Relaxed crystal structures

YAlSi (Cmcm), relaxed in r2SCAN:
{"group": "Cmcm", "cell": {"a": 3.986, "b": 10.328, "c": 5.709}, "sites": [["Y", "4c", 0, 0.3052, 0.25], ["Al", "4a", 0, 0, 0], ["Si", "4c", 0, 0.5985, 0.25]]}

Y2AlSi2 (Immm), relaxed in r2SCAN:
{"group": "Immm", "cell": {"a": 4.082, "b": 5.698, "c": 8.751}, "sites": [["Y", "4j", 0.5, 0, 0.2899], ["Al", "2a", 0, 0, 0], ["Si", "4h", 0, 0.2101, 0.5]]}

YGaAl (P-6m2), relaxed in r2SCAN:
{"group": "P-6m2", "cell": {"a": 4.245, "c": 4.112}, "sites": [["Y", "1a", 0, 0, 0], ["Al", "1d", "1/3", "2/3", 0.5], ["Ga", "1f", "2/3", "1/3", 0.5]]}

YAlSi (P-6m2), relaxed in r2SCAN:
{"group": "P-6m2", "cell": {"a": 4.165, "c": 4.009}, "sites": [["Y", "1a", 0, 0, 0], ["Al", "1d", "1/3", "2/3", 0.5], ["Si", "1f", "2/3", "1/3", 0.5]]}

Y2Ga2AlSi (P-6m2), relaxed in r2SCAN:
{"group": "P-6m2", "cell": {"a": 4.169, "c": 8.158}, "sites": [["Y", "2g", 0, 0, 0.2476], ["Al", "1c", "1/3", "2/3", 0], ["Si", "1e", "2/3", "1/3", 0], ["Ga", "1d", "1/3", "2/3", 0.5], ["Ga", "1f", "2/3", "1/3", 0.5]]}

Y2PdAl (Fm-3m), relaxed in PBEsol:
{"group": "Fm-3m", "cell": {"a": 7.074}, "sites": [["Y", "8c", 0.25, 0.25, 0.25], ["Al", "4a", 0, 0, 0], ["Pd", "4b", 0.5, 0.5, 0.5]]}

Y2RhAl (Fm-3m), relaxed in PBEsol:
{"group": "Fm-3m", "cell": {"a": 6.974}, "sites": [["Y", "8c", 0.25, 0.25, 0.25], ["Al", "4a", 0, 0, 0], ["Rh", "4b", 0.5, 0.5, 0.5]]}

Y2InAl (Fm-3m), relaxed in r2SCAN:
{"group": "Fm-3m", "cell": {"a": 7.368}, "sites": [["Y", "8c", 0.25, 0.25, 0.25], ["Al", "4a", 0, 0, 0], ["In", "4b", 0.5, 0.5, 0.5]]}

YAlSi (Cmcm), relaxed in PBEsol:
{"group": "Cmcm", "cell": {"a": 3.977, "b": 10.187, "c": 5.67}, "sites": [["Y", "4c", 0, 0.3044, 0.25], ["Al", "4a", 0, 0, 0], ["Si", "4c", 0, 0.5988, 0.25]]}
